Relaxed surfaces of NaGaSe2 (I4/mcm)

Miller indices refer to the conventional cell with roughly a = 7.6 Å, c = 6.5 Å. A slab's termination, or an adsorbate's site, needn't be the most stable one. Unless it was free, the lattice is the bulk crystal's, which may come from another functional.

A (110) slab (12 Ga, 12 Na and 24 Se atoms), relaxed in r2SCAN:
48
Lattice="6.3887 0 0 0 10.7758 0 0 0 30.9838" pbc="T T F"
Na 4.792 0 8.002
Na 4.792 5.388 8.002
Se 6.184 2.694 8.207
Se 3.399 8.082 8.207
Ga 1.471 2.694 9.993
Ga 1.723 8.082 9.993
Se 3.088 0.881 10.122
Se 3.088 4.507 10.122
Se 0.106 6.269 10.122
Se 0.106 9.895 10.122
Ga 4.685 2.694 10.152
Ga 4.898 8.082 10.152
Se 6.348 2.694 11.904
Se 3.235 8.082 11.904
Na 1.597 0 12.78
Na 4.792 0 12.826
Na 1.597 5.388 12.78
Na 4.792 5.388 12.826
Se 3.181 2.694 13.659
Se 0.014 8.082 13.659
Se 6.379 0.861 15.492
Ga 1.587 2.694 15.492
Ga 4.779 2.694 15.492
Se 6.379 4.527 15.492
Se 3.204 6.249 15.492
Ga 1.607 8.082 15.492
Ga 4.804 8.082 15.492
Se 3.204 9.915 15.492
Se 3.181 2.694 17.325
Se 0.014 8.082 17.325
Na 1.597 0 18.204
Na 4.792 0 18.158
Na 1.597 5.388 18.204
Na 4.792 5.388 18.158
Se 6.348 2.694 19.08
Se 3.235 8.082 19.08
Ga 4.685 2.694 20.832
Ga 4.898 8.082 20.832
Se 3.088 0.881 20.862
Se 3.088 4.507 20.862
Se 0.106 6.269 20.862
Se 0.106 9.895 20.862
Ga 1.471 2.694 20.991
Ga 1.723 8.082 20.991
Se 6.184 2.694 22.776
Se 3.399 8.082 22.776
Na 4.792 0 22.982
Na 4.792 5.388 22.982

A (110) slab (6 Ga, 6 Na and 12 Se atoms), relaxed in r2SCAN with the first 11 atoms held:
24
Lattice="6.2637 0 0 -3.0055 5.4955 0 0 0 30.1233" pbc="T T F"
Se 3.946 1.374 11.937
Na 0.815 1.374 12.798
Na 2.444 4.122 12.798
Se -0.688 4.122 13.658
Ga 3.132 0 15.492
Se 5.524 0.439 15.492
Se 2.369 2.309 15.492
Ga -1.503 2.748 15.492
Se -0.688 4.122 17.325
Na 0.815 1.374 18.186
Na 2.444 4.122 18.186
Na 0.815 1.374 7.841
Na 2.444 4.122 7.841
Se 3.946 1.374 8.105
Ga 3.148 0.027 10.103
Ga 4.745 2.721 10.103
Se 0.889 3.186 10.088
Se -2.266 5.057 10.088
Se 3.946 1.374 18.931
Ga 3.137 0.008 20.825
Ga 4.756 2.739 20.825
Se 0.872 3.196 20.752
Se -2.249 5.047 20.752
Se 3.946 1.374 22.599

A (100) slab (6 Ga, 6 Na and 12 Se atoms), relaxed in r2SCAN:
24
Lattice="6.3887 0 0 0 7.6197 0 0 0 25.0326" pbc="T T F"
Se 3.194 2.411 7.328
Se 0 5.209 7.328
Ga 1.597 3.81 8.497
Ga 4.792 3.81 8.497
Na 1.597 0 8.932
Na 4.792 0 8.932
Se 0 2.494 9.821
Se 3.194 5.126 9.821
Se 3.194 1.336 11.26
Se 0 6.283 11.26
Ga 1.597 0 12.516
Ga 4.792 0 12.516
Na 1.597 3.81 12.516
Na 4.792 3.81 12.516
Se 0 1.336 13.773
Se 3.194 6.283 13.773
Se 3.194 2.494 15.211
Se 0 5.126 15.211
Na 1.597 0 16.1
Na 4.792 0 16.1
Ga 1.597 3.81 16.536
Ga 4.792 3.81 16.536
Se 0 2.411 17.704
Se 3.194 5.209 17.704
